Relaxed structures: P63/mmc TaS2(0001) on F-43m ZnS(100)

15 cells of TaS2(0001) on 10 of ZnS(100), with [7-5-20] along [02-1]; the film is strained by +2.2% and −1.6% in the plane and −0.4% along its normal. The learned potential PET-MAD placed the film on the substrate, for up to three pairs of terminations. DFT then relaxed up to 6 Å on each side of the interface, with the rest of the substrate held and the rest of the film rigid, and the same atoms of each slab alone.

The interface (130 S, 30 Ta and 70 Zn atoms), relaxed in r2SCAN+rVV10:
230
Lattice="-3.7975 11.3925 0 -11.3925 -3.7975 0 0 0 43.2" pbc="T T F"
Zn -9.499 -1.897 7.289
Zn -5.702 1.901 7.289
Zn -9.499 5.698 7.289
Zn -1.904 5.698 7.289
Zn -5.702 9.496 7.289
S -11.607 -1.897 7.489
S -7.39 -1.896 7.485
S -11.188 1.901 7.485
S -7.809 1.901 7.489
S -3.593 1.901 7.485
S -11.607 5.699 7.489
S -7.39 5.699 7.485
S -4.012 5.698 7.489
S -7.809 9.496 7.489
S -3.593 9.496 7.485
Zn -11.395 0.003 8.876
Zn -7.597 0.001 8.876
Zn -3.8 0.003 8.876
Zn -0.002 0.001 8.876
Zn -11.394 3.799 8.876
Zn -7.597 3.801 8.876
Zn -3.799 3.799 8.876
Zn -11.395 7.598 8.876
Zn -7.597 7.596 8.876
Zn -3.8 7.598 8.876
S -9.496 -0.014 10.226
S -5.698 0.018 10.228
S -1.901 -0.015 10.226
S -13.294 3.783 10.226
S -9.496 3.815 10.228
S -5.699 3.783 10.226
S -1.901 3.815 10.228
S -13.293 7.613 10.228
S -9.496 7.58 10.226
S -5.698 7.613 10.228
Zn -9.493 -1.897 11.588
Zn -5.696 -1.899 11.566
Zn -9.493 1.899 11.566
Zn -5.696 1.901 11.588
Zn -1.898 1.899 11.566
Zn -13.291 5.696 11.566
Zn -9.493 5.698 11.588
Zn -5.696 5.696 11.566
Zn -1.898 5.698 11.588
Zn -5.696 9.496 11.588
S -11.393 -1.899 12.91
S -7.595 -1.899 12.91
S -11.393 1.899 12.91
S -7.595 1.899 12.91
S -3.797 1.899 12.91
S -11.393 5.696 12.91
S -7.595 5.696 12.91
S -3.797 5.696 12.91
S -7.595 9.494 12.91
S -3.797 9.494 12.91
Zn -11.393 0 14.252
Zn -7.595 0 14.252
Zn -3.797 0 14.252
Zn 0 0 14.252
Zn -11.393 3.798 14.252
Zn -7.595 3.798 14.252
Zn -3.797 3.797 14.252
Zn -11.393 7.595 14.252
Zn -7.595 7.595 14.252
Zn -3.797 7.595 14.252
S -9.494 0 15.595
S -5.696 0 15.595
S -1.899 0 15.595
S -13.291 3.797 15.595
S -9.494 3.798 15.595
S -5.696 3.797 15.595
S -1.899 3.797 15.595
S -13.291 7.595 15.595
S -9.494 7.595 15.595
S -5.696 7.595 15.595
Zn -9.494 -1.899 16.938
Zn -5.696 -1.899 16.938
Zn -9.494 1.899 16.938
Zn -5.696 1.899 16.938
Zn -1.899 1.899 16.938
Zn -13.291 5.696 16.938
Zn -9.494 5.696 16.938
Zn -5.696 5.696 16.938
Zn -1.899 5.696 16.938
Zn -5.696 9.494 16.938
S -11.393 -1.899 18.28
S -7.595 -1.899 18.28
S -11.393 1.899 18.28
S -7.595 1.899 18.28
S -3.797 1.899 18.28
S -11.393 5.696 18.28
S -7.595 5.696 18.28
S -3.797 5.696 18.28
S -7.595 9.494 18.28
S -3.797 9.494 18.28
Zn -11.389 -3.796 19.645
Zn -11.367 -0.001 19.62
Zn -7.574 0 19.636
Zn -3.778 0.003 19.639
Zn -11.418 3.798 19.629
Zn -7.602 3.798 19.61
Zn -3.792 3.797 19.634
Zn -11.402 7.595 19.637
Zn -7.606 7.595 19.638
Zn -3.835 7.593 19.628
S -13.327 3.79 20.937
S -9.498 3.794 20.922
S -5.715 3.808 20.93
S -1.871 3.804 20.931
S -9.479 -0.009 20.956
S -5.676 0.012 20.97
S -1.889 0.009 20.989
S -13.289 7.591 20.986
S -9.506 7.604 20.973
S -5.717 7.595 20.979
Zn -9.447 -1.89 22.347
Zn -5.666 -1.882 22.34
Zn -9.5 1.907 22.293
Zn -5.706 1.939 22.316
Zn -1.848 1.941 22.33
Zn -13.35 5.661 22.326
Zn -9.521 5.671 22.298
Zn -5.728 5.673 22.332
Zn -1.91 5.69 22.307
Zn -5.708 9.491 22.353
S -7.611 1.753 23.649
S -11.4 2.112 23.622
S -3.779 2.165 23.614
S -11.43 5.449 23.633
S -3.809 5.482 23.623
S -11.344 -1.979 23.701
S -7.547 -1.746 23.72
S -7.64 5.818 23.665
S -7.593 9.38 23.739
S -3.825 9.596 23.715
Zn -3.793 0.096 24.232
Zn -11.345 7.534 24.156
Zn -11.215 0.088 24.404
Zn -3.88 7.52 24.39
Zn -7.8 3.78 24.453
S -12.286 3.449 26.704
S -8.952 3.685 26.725
S -5.67 3.899 26.71
S -2.399 4.162 26.708
S -10.469 0.553 26.772
S -7.183 0.865 26.811
S -3.916 1.04 26.822
S -14.007 6.222 26.829
S -10.749 6.527 26.807
S -7.429 6.758 26.803
S -4.158 7.036 26.806
S -9.231 9.486 26.805
S -8.749 -2.213 26.862
S -0.623 1.361 26.865
S -5.926 9.727 26.865
Ta -10.637 2.574 28.248
Ta -12.147 -0.452 28.334
Ta -7.24 2.829 28.309
Ta -3.953 3.056 28.284
Ta -12.302 5.323 28.342
Ta -9.041 5.64 28.307
Ta -5.768 5.811 28.295
Ta -2.393 6.08 28.279
Ta -10.345 -3.295 28.427
Ta -8.71 -0.265 28.355
Ta -5.523 -0.027 28.395
Ta -2.208 0.285 28.408
Ta -10.763 8.437 28.405
Ta -7.584 8.656 28.394
Ta -4.192 8.962 28.392
S -10.481 0.638 29.805
S -8.998 3.651 29.783
S -5.665 3.904 29.847
S -4.158 6.938 29.816
S -8.731 -2.162 29.946
S -7.211 0.925 29.912
S -3.932 1.154 29.898
S -0.622 1.433 29.946
S -12.261 3.391 29.869
S -2.433 4.19 29.869
S -10.731 6.447 29.894
S -7.422 6.678 29.883
S -5.929 9.72 29.941
S -13.982 6.176 29.958
S -9.222 9.495 29.998
S -10.464 -1.283 32.889
S -7.173 -1.03 32.889
S -3.882 -0.777 32.889
S -12.237 1.502 32.889
S -8.945 1.755 32.889
S -5.654 2.008 32.889
S -2.363 2.261 32.889
S -14.009 4.286 32.889
S -10.718 4.54 32.889
S -7.426 4.793 32.889
S -4.135 5.046 32.889
S -12.49 7.324 32.889
S -9.199 7.578 32.889
S -5.907 7.831 32.889
S -4.388 10.869 32.889
Ta -10.394 -3.22 34.431
Ta -12.166 -0.435 34.431
Ta -8.875 -0.182 34.431
Ta -5.584 0.071 34.431
Ta -2.292 0.324 34.431
Ta -10.647 2.603 34.431
Ta -7.356 2.856 34.431
Ta -4.065 3.109 34.431
Ta -12.419 5.388 34.431
Ta -9.128 5.641 34.431
Ta -5.837 5.894 34.431
Ta -2.546 6.147 34.431
Ta -10.9 8.426 34.431
Ta -7.609 8.679 34.431
Ta -4.318 8.932 34.431
S -10.465 -1.283 35.988
S -7.173 -1.03 35.988
S -3.882 -0.777 35.988
S -12.237 1.502 35.988
S -8.946 1.755 35.988
S -5.654 2.008 35.988
S -2.363 2.261 35.988
S -14.009 4.287 35.988
S -10.718 4.54 35.988
S -7.427 4.793 35.988
S -4.136 5.046 35.988
S -12.49 7.325 35.988
S -9.199 7.578 35.988
S -5.908 7.831 35.988
S -4.389 10.869 35.988

The strained slab of P63/mmc TaS2(0001) alone (60 S and 30 Ta atoms), relaxed in r2SCAN+rVV10:
90
Lattice="-3.7975 11.3925 0 -11.3925 -3.7975 0 0 0 22.4" pbc="T T F"
S -8.799 -2.129 6.609
S -10.57 0.656 6.609
S -7.279 0.909 6.609
S -3.988 1.163 6.609
S -0.697 1.416 6.609
S -12.343 3.44 6.609
S -9.051 3.694 6.609
S -5.761 3.947 6.608
S -2.469 4.2 6.609
S -14.115 6.226 6.608
S -10.824 6.479 6.609
S -7.532 6.732 6.609
S -4.241 6.986 6.609
S -9.305 9.517 6.609
S -6.013 9.77 6.609
Ta -10.386 -3.234 8.162
Ta -12.159 -0.448 8.162
Ta -8.867 -0.195 8.162
Ta -5.576 0.058 8.162
Ta -2.285 0.311 8.162
Ta -10.64 2.59 8.162
Ta -7.348 2.844 8.162
Ta -4.057 3.097 8.162
Ta -12.412 5.375 8.162
Ta -9.12 5.628 8.162
Ta -5.829 5.88 8.162
Ta -2.539 6.134 8.162
Ta -10.893 8.413 8.162
Ta -7.602 8.666 8.162
Ta -4.311 8.92 8.162
S -8.799 -2.129 9.708
S -10.57 0.657 9.709
S -7.279 0.91 9.709
S -3.988 1.163 9.709
S -0.697 1.416 9.709
S -12.343 3.441 9.709
S -9.052 3.694 9.709
S -5.761 3.947 9.709
S -2.469 4.2 9.709
S -14.115 6.226 9.709
S -10.824 6.479 9.709
S -7.533 6.732 9.709
S -4.241 6.986 9.709
S -9.305 9.517 9.709
S -6.014 9.77 9.709
S -10.476 -1.258 12.687
S -7.185 -1.005 12.687
S -3.893 -0.752 12.687
S -12.248 1.527 12.687
S -8.957 1.78 12.687
S -5.666 2.033 12.687
S -2.374 2.286 12.687
S -14.02 4.312 12.687
S -10.729 4.565 12.687
S -7.438 4.818 12.687
S -4.147 5.071 12.687
S -12.501 7.35 12.687
S -9.21 7.603 12.687
S -5.919 7.856 12.687
S -4.4 10.894 12.687
Ta -10.405 -3.195 14.229
Ta -12.177 -0.41 14.229
Ta -8.886 -0.157 14.229
Ta -5.595 0.096 14.229
Ta -2.304 0.35 14.229
Ta -10.658 2.628 14.229
Ta -7.367 2.881 14.229
Ta -4.076 3.135 14.229
Ta -12.43 5.413 14.229
Ta -9.139 5.666 14.229
Ta -5.848 5.919 14.229
Ta -2.557 6.172 14.229
Ta -10.911 8.451 14.229
Ta -7.62 8.704 14.229
Ta -4.329 8.957 14.229
S -10.476 -1.258 15.786
S -7.185 -1.005 15.786
S -3.893 -0.752 15.786
S -12.248 1.527 15.786
S -8.957 1.78 15.786
S -5.666 2.033 15.786
S -2.374 2.287 15.786
S -14.02 4.312 15.786
S -10.729 4.565 15.786
S -7.438 4.818 15.786
S -4.147 5.071 15.786
S -12.501 7.35 15.786
S -9.21 7.603 15.786
S -5.919 7.856 15.786
S -4.4 10.894 15.786

The interface (130 S, 30 Ta and 70 Zn atoms), relaxed in r2SCAN+rVV10:
230
Lattice="-3.7975 11.3925 0 -11.3925 -3.7975 0 0 0 44.8" pbc="T T F"
S -11.397 -1.899 6.751
S -7.599 1.899 6.751
S -11.397 5.696 6.751
S -3.802 5.696 6.751
S -7.599 9.494 6.751
Zn -11.396 -3.345 8.361
Zn -11.395 -0.449 8.359
Zn -3.8 -0.449 8.359
Zn -7.599 0.452 8.361
Zn -7.597 3.349 8.359
Zn -11.396 4.25 8.361
Zn -3.801 4.25 8.361
Zn -11.395 7.146 8.359
Zn -3.8 7.146 8.359
Zn -7.599 8.047 8.361
S -9.5 0.003 9.624
S -5.699 0.003 9.622
S -1.905 0.003 9.624
S -13.297 3.801 9.624
S -9.496 3.8 9.622
S -5.702 3.801 9.624
S -1.901 3.8 9.622
S -13.294 7.598 9.622
S -9.5 7.598 9.624
S -5.699 7.598 9.622
Zn -9.471 -1.896 10.976
Zn -5.725 -1.896 10.978
Zn -13.268 1.902 10.976
Zn -9.522 1.902 10.978
Zn -5.673 1.902 10.976
Zn -1.927 1.902 10.978
Zn -13.32 5.699 10.978
Zn -9.471 5.699 10.976
Zn -5.725 5.699 10.978
Zn -5.673 9.497 10.976
S -11.395 -1.899 12.304
S -7.598 -1.898 12.333
S -11.395 1.899 12.333
S -7.598 1.899 12.304
S -3.8 1.899 12.333
S -11.395 5.696 12.304
S -7.598 5.697 12.333
S -3.8 5.696 12.304
S -7.598 9.494 12.304
S -3.8 9.494 12.333
Zn -11.393 0 13.659
Zn -7.595 0 13.659
Zn -3.797 0 13.659
Zn 0 0 13.659
Zn -11.393 3.798 13.659
Zn -7.595 3.798 13.659
Zn -3.797 3.797 13.659
Zn -11.393 7.595 13.659
Zn -7.595 7.595 13.659
Zn -3.797 7.595 13.659
S -9.494 0 15.002
S -5.696 0 15.002
S -1.899 0 15.002
S -13.291 3.797 15.002
S -9.494 3.798 15.002
S -5.696 3.797 15.002
S -1.899 3.797 15.002
S -13.291 7.595 15.002
S -9.494 7.595 15.002
S -5.696 7.595 15.002
Zn -9.494 -1.899 16.345
Zn -5.696 -1.899 16.345
Zn -9.494 1.899 16.345
Zn -5.696 1.899 16.345
Zn -1.899 1.899 16.345
Zn -13.291 5.696 16.345
Zn -9.494 5.696 16.345
Zn -5.696 5.696 16.345
Zn -1.899 5.696 16.345
Zn -5.696 9.494 16.345
S -11.393 -1.899 17.687
S -7.595 -1.899 17.687
S -11.393 1.899 17.687
S -7.595 1.899 17.687
S -3.797 1.899 17.687
S -11.393 5.696 17.687
S -7.595 5.696 17.687
S -3.797 5.696 17.687
S -7.595 9.494 17.687
S -3.797 9.494 17.687
Zn -11.393 0 19.03
Zn -7.595 0 19.03
Zn -3.797 0 19.03
Zn 0 0 19.03
Zn -11.393 3.798 19.03
Zn -7.595 3.798 19.03
Zn -3.797 3.797 19.03
Zn -11.393 7.595 19.03
Zn -7.595 7.595 19.03
Zn -3.797 7.595 19.03
S -9.493 0 20.353
S -5.696 0.007 20.377
S -1.899 -0.01 20.357
S -13.293 3.793 20.356
S -9.495 3.806 20.371
S -5.697 3.805 20.356
S -1.899 3.789 20.373
S -13.29 7.589 20.371
S -9.492 7.599 20.357
S -5.697 7.593 20.387
Zn -9.484 -1.881 21.692
Zn -9.501 1.882 21.689
Zn -5.7 1.932 21.706
Zn -1.897 1.866 21.702
Zn -13.298 5.67 21.701
Zn -9.489 5.724 21.705
Zn -5.698 5.67 21.72
Zn -1.909 5.711 21.698
Zn -9.484 9.476 21.701
Zn -5.697 9.517 21.718
S -11.379 -1.923 23.035
S -7.587 -1.894 23.045
S -11.399 1.89 23.038
S -7.612 1.922 23.039
S -3.796 1.899 23.045
S -11.396 5.698 23.043
S -7.601 5.696 23.069
S -3.792 5.682 23.068
S -7.599 9.496 23.073
S -3.793 9.491 23.066
Zn -11.818 -0.021 24.286
Zn -7.17 0.016 24.29
Zn -4.279 0.008 24.31
Zn -10.968 3.791 24.3
Zn -8.079 3.798 24.334
Zn -3.319 3.781 24.326
Zn -14.718 7.59 24.331
Zn -11.831 7.596 24.307
Zn -7.139 7.593 24.33
Zn -4.243 7.586 24.319
S -5.738 0.117 25.909
S -1.848 3.715 25.915
S -9.545 3.789 25.931
S -13.26 7.621 25.933
S -5.685 7.577 25.934
S -7.896 -2.47 28.889
S -10.951 -0.959 28.887
S -5.1 -0.711 28.949
S -8.143 0.822 28.885
S -2.344 1.072 28.928
S -11.202 2.329 28.884
S -5.365 2.592 28.924
S -8.384 4.113 28.928
S -11.447 5.63 28.873
S -5.627 5.868 28.94
S -14.507 7.142 28.923
S -8.645 7.401 28.903
S -2.854 7.65 28.905
S -5.889 9.186 28.938
S -2.611 4.372 28.951
Ta -9.012 -0.879 30.43
Ta -9.268 2.406 30.442
Ta -12.293 3.934 30.433
Ta -9.526 5.697 30.444
Ta -12.551 7.216 30.439
Ta -3.181 -0.625 30.505
Ta -12.046 0.631 30.454
Ta -6.222 0.882 30.465
Ta -0.403 1.146 30.464
Ta -3.436 2.661 30.491
Ta -6.47 4.173 30.497
Ta -3.703 5.962 30.493
Ta -6.714 7.47 30.478
Ta -9.775 8.982 30.466
Ta -3.952 9.237 30.477
S -7.92 -2.469 31.99
S -10.933 -0.949 31.996
S -5.131 -0.71 32.032
S -8.167 0.817 31.988
S -2.322 1.078 32.037
S -11.199 2.344 31.987
S -5.373 2.577 32.03
S -8.427 4.107 32.009
S -2.579 4.369 32.031
S -11.454 5.631 31.987
S -5.63 5.881 32.044
S -14.479 7.153 32.007
S -8.666 7.391 32.001
S -2.82 7.662 32.012
S -5.876 9.169 32.04
S -9.755 -2.461 34.995
S -6.97 -0.689 34.995
S -10.008 0.83 34.995
S -4.185 1.083 34.995
S -13.046 2.349 34.995
S -7.223 2.602 34.995
S -1.4 2.855 34.995
S -10.261 4.121 34.995
S -4.438 4.374 34.995
S -13.299 5.64 34.995
S -7.476 5.893 34.995
S -10.514 7.412 34.995
S -4.691 7.665 34.995
S -7.729 9.184 34.995
S -4.944 10.956 34.995
Ta -11.691 -2.532 36.537
Ta -8.906 -0.76 36.537
Ta -3.084 -0.507 36.537
Ta -11.944 0.759 36.537
Ta -6.122 1.012 36.537
Ta -9.16 2.531 36.537
Ta -3.337 2.784 36.537
Ta -12.198 4.05 36.537
Ta -6.375 4.303 36.537
Ta -9.413 5.822 36.537
Ta -3.59 6.075 36.537
Ta -12.451 7.341 36.537
Ta -6.628 7.595 36.537
Ta -9.666 9.114 36.537
Ta -3.843 9.367 36.537
S -9.755 -2.461 38.094
S -6.97 -0.689 38.094
S -10.008 0.83 38.094
S -4.185 1.083 38.094
S -13.046 2.349 38.094
S -7.223 2.602 38.094
S -1.4 2.855 38.094
S -10.261 4.121 38.094
S -4.438 4.374 38.094
S -13.299 5.64 38.094
S -7.476 5.893 38.094
S -10.514 7.412 38.094
S -4.691 7.665 38.094
S -7.729 9.184 38.094
S -4.944 10.957 38.094
